Relaxed point defects in Ta2Co3Ru (P63/mmc)

Each is one defect in a periodic cell, named by the atoms that it adds and removes. Nearby atoms may have rearranged, and its site needn't be the most stable one. Unless it was free, the lattice is the bulk crystal's, which may come from another functional.

Cu in place of one Ta atom (Co24CuRu8Ta15, net moment 0.2 μB), relaxed in r2SCAN:
48
Lattice="4.7616 0 8.0973 4.7616 0 -8.0973 -4.7616 8.298 0" pbc="T T T"
Co 3.547 0.737 -6.097
Co 2.356 2.717 -6.104
Co 1.169 4.893 -6.054
Co 0.007 6.887 -6.041
Ta 4.765 2.773 -4.81
Ta 2.39 6.929 -4.604
Ru 2.391 4.144 -4.062
Ru 4.768 0.025 -4.037
Ta 2.409 1.387 -3.444
Ta 0.006 5.545 -3.405
Co 4.767 1.436 -1.999
Co 1.17 3.425 -2.013
Co 3.611 3.425 -2.039
Co 5.923 3.425 -2.042
Co 2.385 5.581 -2.041
Co -1.215 7.586 -2.003
Co 1.226 7.585 -2.003
Co 3.543 7.575 -2.02
Ta 4.77 5.529 -0.571
Ta 2.309 1.427 -0.531
Ta 7.222 1.427 -0.53
Ta 0.005 5.435 -0.514
Ru 4.768 0.007 0.002
Ru 2.42 4.161 -0.003
Ru 7.109 4.163 -0.002
Ru 4.765 8.28 0.008
Cu 0.002 2.764 0.495
Ta 4.765 2.756 0.593
Ta -2.357 6.938 0.58
Ta 2.37 6.934 0.578
Co 1.225 0.737 1.998
Co 3.55 0.719 2.043
Co 5.986 0.718 2.044
Co 2.412 2.716 1.992
Co -1.144 4.841 1.984
Co 1.154 4.838 1.984
Co 3.602 4.892 2.04
Co 0.006 6.867 2.041
Ta 4.767 2.795 3.504
Ta 2.383 6.926 3.492
Ru 2.384 4.144 4.033
Ru 4.768 0.01 4.072
Ta 0.005 5.485 4.623
Ta 2.363 1.389 4.653
Co 4.766 1.438 6.082
Co 3.602 3.426 6.086
Co 2.388 5.582 6.054
Co 1.228 7.575 6.079

Cu in place of one Co atom (Co23CuRu8Ta16, net moment 1.6 μB), relaxed in r2SCAN:
48
Lattice="4.7616 0 8.0973 4.7616 0 -8.0973 -4.7616 8.298 0" pbc="T T T"
Co 3.547 0.72 -6.072
Co 2.379 2.72 -6.086
Co 1.168 4.867 -6.065
Co 0.005 6.87 -6.074
Ta 4.758 2.781 -4.602
Ta 2.375 6.939 -4.628
Ru 4.771 0.006 -4.054
Ru 2.362 4.15 -4.062
Ta 2.376 1.366 -3.477
Ta 0 5.529 -3.464
Co 4.813 1.413 -2.023
Co 1.166 3.433 -2.023
Cu 3.614 3.433 -2.022
Co 5.963 3.416 -2.023
Co 2.38 5.581 -2.022
Co -1.212 7.592 -2.023
Co 1.231 7.569 -2.022
Co 3.55 7.578 -2.023
Ta 2.376 1.366 -0.567
Ta 7.156 1.383 -0.584
Ta -0.001 5.529 -0.582
Ta 4.768 5.543 -0.574
Ru 0.009 0.002 0.004
Ru 4.769 0.006 0.009
Ru -2.372 4.154 0.001
Ru 2.361 4.15 0.017
Ta -0.002 2.777 0.608
Ta 4.757 2.782 0.557
Ta -2.374 6.919 0.6
Ta 2.374 6.938 0.584
Co 1.221 0.726 2.02
Co 3.547 0.72 2.028
Co 5.983 0.726 2.031
Co 2.38 2.72 2.041
Co -1.158 4.873 2.03
Co 1.168 4.867 2.021
Co 3.604 4.873 2.022
Co 0.005 6.87 2.03
Ta 4.76 2.777 3.444
Ta 2.388 6.919 3.453
Ru 4.773 0.003 4.049
Ru 2.391 4.154 4.051
Ta 2.395 1.385 4.636
Ta 0.007 5.543 4.627
Co 4.77 1.428 6.075
Co 3.618 3.438 6.075
Co 2.378 5.582 6.075
Co 1.231 7.578 6.075

Cu in place of one Ru atom (Co24CuRu7Ta16), relaxed in r2SCAN:
48
Lattice="4.7616 0 8.0973 4.7616 0 -8.0973 -4.7616 8.298 0" pbc="T T T"
Co 3.546 0.722 -6.14
Co 2.385 2.719 -6.068
Co 1.16 4.875 -6.075
Co 0 6.866 -6.118
Ta 4.762 2.769 -4.607
Ta 2.377 6.923 -4.627
Ru 4.762 0.004 -4.08
Ru 2.383 4.149 -4.049
Ta 2.377 1.375 -3.47
Ta 0 5.525 -3.46
Co 4.762 1.425 -2.03
Co 1.16 3.423 -2.022
Co 3.602 3.432 -2.023
Co 5.921 3.432 -2.023
Co 2.385 5.579 -2.03
Co -1.218 7.582 -2.043
Co 1.218 7.582 -2.043
Co 3.546 7.576 -1.957
Ta 2.38 1.372 -0.586
Ta 7.143 1.372 -0.586
Ta 0 5.521 -0.581
Ta 4.762 5.539 -0.611
Cu 0 0 0
Ru 4.762 0 0
Ru -2.381 4.149 0
Ru 2.381 4.149 0
Ta 0 2.759 0.611
Ta 4.762 2.777 0.581
Ta -2.381 6.926 0.586
Ta 2.381 6.926 0.586
Co 1.216 0.722 1.957
Co 3.544 0.716 2.043
Co 5.979 0.716 2.043
Co 2.377 2.719 2.03
Co -1.159 4.866 2.023
Co 1.159 4.866 2.023
Co 3.602 4.875 2.022
Co 0 6.873 2.03
Ta 4.762 2.773 3.46
Ta 2.384 6.923 3.47
Ru 2.379 4.149 4.049
Ru 0 8.294 4.08
Ta 2.384 1.375 4.627
Ta 0 5.529 4.607
Co 4.762 1.432 6.118
Co 3.602 3.423 6.075
Co 2.377 5.579 6.068
Co 1.216 7.576 6.14
